Relaxed crystal structures

Mn3TiN4 (Pm-3m), relaxed in r2SCAN:
{"group": "Pm-3m", "cell": {"a": 4.202}, "sites": [["Ti", "1a", 0, 0, 0], ["Mn", "3c", 0, 0.5, 0.5], ["N", "1b", 0.5, 0.5, 0.5], ["N", "3d", 0.5, 0, 0]]}

Mn3TiN4 (P4/mmm), relaxed in r2SCAN:
{"group": "P4/mmm", "cell": {"a": 2.974, "c": 8.468}, "sites": [["Ti", "1a", 0, 0, 0], ["Mn", "2h", 0.5, 0.5, 0.2537], ["Mn", "1b", 0, 0, 0.5], ["N", "1c", 0.5, 0.5, 0], ["N", "2g", 0, 0, 0.247], ["N", "1d", 0.5, 0.5, 0.5]]}

Mn6Ti2N7 (P4/mmm), relaxed in r2SCAN:
{"group": "P4/mmm", "cell": {"a": 4.194, "c": 8.273}, "sites": [["Ti", "2f", 0, 0.5, 0], ["Mn", "2g", 0, 0, 0.2551], ["Mn", "2h", 0.5, 0.5, 0.2509], ["Mn", "2e", 0, 0.5, 0.5], ["N", "1a", 0, 0, 0], ["N", "1c", 0.5, 0.5, 0], ["N", "4i", 0, 0.5, 0.258], ["N", "1d", 0.5, 0.5, 0.5]]}

FeTiN2 (P4/mmm), relaxed in r2SCAN:
{"group": "P4/mmm", "cell": {"a": 2.993, "c": 4.195}, "sites": [["Ti", "1a", 0, 0, 0], ["Fe", "1d", 0.5, 0.5, 0.5], ["N", "1c", 0.5, 0.5, 0], ["N", "1b", 0, 0, 0.5]]}

MnTiN2 (Pna21), relaxed in r2SCAN:
{"group": "Pna2_1", "cell": {"a": 5.681, "b": 6.617, "c": 5.204}, "sites": [["Ti", "4a", 0.0823, 0.1263, 0], ["Mn", "4a", 0.0855, 0.6259, -0.0042], ["N", "4a", 0.0704, 0.112, 0.3698], ["N", "4a", 0.0916, 0.6373, 0.3951]]}

Mn2TiN3 (P4/mmm), relaxed in r2SCAN:
{"group": "P4/mmm", "cell": {"a": 2.969, "c": 12.759}, "sites": [["Mn", "1a", 0, 0, 0], ["Ti", "2h", 0.5, 0.5, 0.1635], ["Mn", "2g", 0, 0, 0.3337], ["Mn", "1d", 0.5, 0.5, 0.5], ["N", "1c", 0.5, 0.5, 0], ["N", "2g", 0, 0, 0.1667], ["N", "2h", 0.5, 0.5, 0.33], ["N", "1b", 0, 0, 0.5]]}

Mn3Ti2N5 (I4/mmm), relaxed in r2SCAN:
{"group": "I4/mmm", "cell": {"a": 2.967, "c": 21.431}, "sites": [["Mn", "2a", 0, 0, 0], ["Mn", "4e", 0, 0, 0.4009], ["Ti", "4e", 0, 0, 0.1994], ["N", "2b", 0, 0, 0.5], ["N", "4e", 0, 0, 0.1013], ["N", "4e", 0, 0, 0.2998]]}

Mn4TiN5 (I4/mmm), relaxed in r2SCAN:
{"group": "I4/mmm", "cell": {"a": 2.972, "c": 21.106}, "sites": [["Ti", "2a", 0, 0, 0], ["Mn", "4e", 0, 0, 0.2001], ["Mn", "4e", 0, 0, 0.3985], ["N", "2b", 0, 0, 0.5], ["N", "4e", 0, 0, 0.0998], ["N", "4e", 0, 0, 0.2992]]}

Ti4MoN5 (I4/mmm), relaxed in r2SCAN:
{"group": "I4/mmm", "cell": {"a": 3.008, "c": 21.251}, "sites": [["Mo", "2a", 0, 0, 0], ["Ti", "4e", 0, 0, 0.2011], ["Ti", "4e", 0, 0, 0.4006], ["N", "2b", 0, 0, 0.5], ["N", "4e", 0, 0, 0.1023], ["N", "4e", 0, 0, 0.3004]]}

Mn3TiN4 (I4/mmm), relaxed in r2SCAN:
{"group": "I4/mmm", "cell": {"a": 4.189, "c": 8.572}, "sites": [["Ti", "2a", 0, 0, 0], ["Mn", "2b", 0, 0, 0.5], ["Mn", "4d", 0, 0.5, 0.25], ["N", "4c", 0, 0.5, 0], ["N", "4e", 0, 0, 0.244]]}

Mn3TiN4 (I-42m), relaxed in r2SCAN:
{"group": "I-42m", "cell": {"a": 4.497, "c": 9.028}, "sites": [["Ti", "2a", 0, 0, 0], ["Mn", "2b", 0, 0, 0.5], ["Mn", "4d", 0, 0.5, 0.25], ["N", "8i", 0.2512, 0.2512, 0.1205]]}

Mn4TiN5 (I4/m), relaxed in r2SCAN:
{"group": "I4/m", "cell": {"a": 6.705, "c": 4.194}, "sites": [["Ti", "2a", 0, 0, 0], ["Mn", "8h", 0.1959, 0.3982, 0], ["N", "2b", 0, 0, 0.5], ["N", "8h", 0.2951, 0.0992, 0]]}
